Relaxed structures: GaSb/Al0.875Ga0.125As0.125Sb0.875 on GaSb(001)

Each layer is strained to the substrate's lattice, and an alloy is one quasirandom cell.

Bulk Al0.875Ga0.125As0.125Sb0.875, strained in its (001) plane (14 Al, 2 As, 2 Ga and 14 Sb atoms), relaxed in r2SCAN+rVV10:
32
Lattice="8.6394 0 0 0 8.6394 0 0 0 12.1662" pbc="T T T"
Al 0.011 4.206 0.675
Al 0.101 0.1 0.764
Al 4.316 4.311 0.761
Al 4.206 0.013 0.851
Sb 6.494 0.016 2.24
As 2.135 0.031 2.252
Sb 2.143 4.303 2.265
Sb 6.502 4.304 2.253
Ga 2.162 2.071 3.723
Al 2.144 6.598 3.685
Al 6.478 2.151 3.796
Al 6.491 6.489 3.777
Sb 0.024 2.143 5.288
Sb 4.295 2.137 5.297
Sb 0.023 6.496 5.288
Sb 4.296 6.505 5.299
Al 0.018 4.32 6.816
Al 4.301 4.305 6.845
Al 0.004 8.638 6.838
Ga 4.317 0.017 6.865
Sb 2.15 0.019 8.388
Sb 6.491 0.019 8.385
Sb 2.142 4.294 8.396
Sb 6.498 4.294 8.393
Al 2.158 6.478 9.886
Al 6.483 6.494 9.911
Al 6.588 2.138 9.998
Al 2.057 2.154 9.977
As 0.021 2.131 11.437
Sb 4.307 2.138 11.424
Sb 0.019 6.496 11.445
Sb 4.301 6.504 11.441

A superlattice of the two layers (21 Al, 3 As, 27 Ga and 45 Sb atoms), relaxed in r2SCAN:
96
Lattice="8.6394 0 0 0 8.6394 0 0 0 36.5791" pbc="T T T"
Ga 0.028 4.322 0.744
Ga 4.287 4.332 0.724
Ga 0.004 0 0.79
Ga 4.314 8.628 0.766
Sb 6.473 4.324 2.241
Sb 2.163 4.326 2.297
Sb 2.165 8.635 2.305
Sb 6.473 8.638 2.293
Ga 2.163 2.162 3.817
Ga 6.474 2.172 3.799
Ga 2.161 6.479 3.827
Ga 6.477 6.47 3.804
Sb 4.323 2.165 5.342
Sb 8.635 2.164 5.333
Sb 4.324 6.476 5.345
Sb 8.634 6.476 5.34
Ga 4.322 0.001 6.867
Ga 8.636 0.002 6.863
Ga 4.32 4.319 6.873
Ga 8.638 4.318 6.868
Sb 2.158 0.001 8.397
Sb 6.48 0.001 8.397
Sb 2.158 4.319 8.397
Sb 6.48 4.319 8.397
Ga 2.159 2.163 9.93
Ga 6.48 2.161 9.924
Ga 2.159 6.477 9.928
Ga 6.48 6.479 9.923
Sb 4.324 2.163 11.456
Sb 8.635 2.164 11.456
Sb 4.324 6.475 11.452
Sb 8.635 6.476 11.455
Ga 8.638 0 12.975
Ga 4.33 4.321 12.992
Ga 8.629 4.32 12.993
Ga 4.321 8.637 12.975
Sb 2.16 4.321 14.501
Sb 2.16 8.636 14.493
Sb 6.48 8.636 14.502
Sb 6.479 4.322 14.553
Ga 2.167 2.157 16.014
Ga 2.158 6.48 16.023
Ga 6.473 2.131 16.057
Ga 6.484 6.507 16.07
Sb 0.023 2.131 17.567
Sb 4.297 2.133 17.574
Sb 0.027 6.502 17.584
Sb 4.295 6.507 17.573
Al 0.01 4.312 19.079
Al 4.313 4.32 19.07
Al 0.115 0.003 19.172
Al 4.203 0.001 19.169
As 2.164 0.006 20.623
Sb 2.169 4.323 20.624
Sb 6.474 4.326 20.61
Sb 6.475 8.633 20.595
Ga 2.169 2.071 22.069
Al 6.476 2.15 22.131
Al 2.173 6.594 22.07
Al 6.467 6.49 22.156
Sb 0.023 2.143 23.628
Sb 4.301 2.138 23.648
Sb 0.022 6.495 23.638
Sb 4.298 6.503 23.696
Al 0.004 0.001 25.186
Ga 4.319 0.027 25.231
Al 0.018 4.317 25.167
Al 4.302 4.295 25.213
Sb 2.146 0.022 26.745
Sb 6.496 0.023 26.743
Sb 2.138 4.291 26.752
Sb 6.502 4.292 26.75
Al 2.157 6.478 28.241
Al 2.056 2.154 28.335
Al 6.483 6.493 28.265
Al 6.591 2.139 28.354
As 0.02 2.132 29.789
Sb 4.308 2.139 29.78
Sb 0.018 6.496 29.797
Sb 4.302 6.502 29.796
Al 0.01 4.204 31.189
Al 0.098 0.103 31.278
Al 4.315 4.31 31.286
Al 4.207 0.014 31.371
As 2.13 0.035 32.763
Sb 6.497 0.021 32.761
Sb 2.134 4.3 32.781
Sb 6.509 4.3 32.772
Ga 2.154 2.07 34.245
Al 2.129 6.601 34.188
Al 6.48 2.153 34.324
Al 6.505 6.488 34.287
Sb 0.025 2.138 35.824
Sb 4.289 2.139 35.813
Sb 0.026 6.504 35.816
Sb 4.292 6.502 35.762
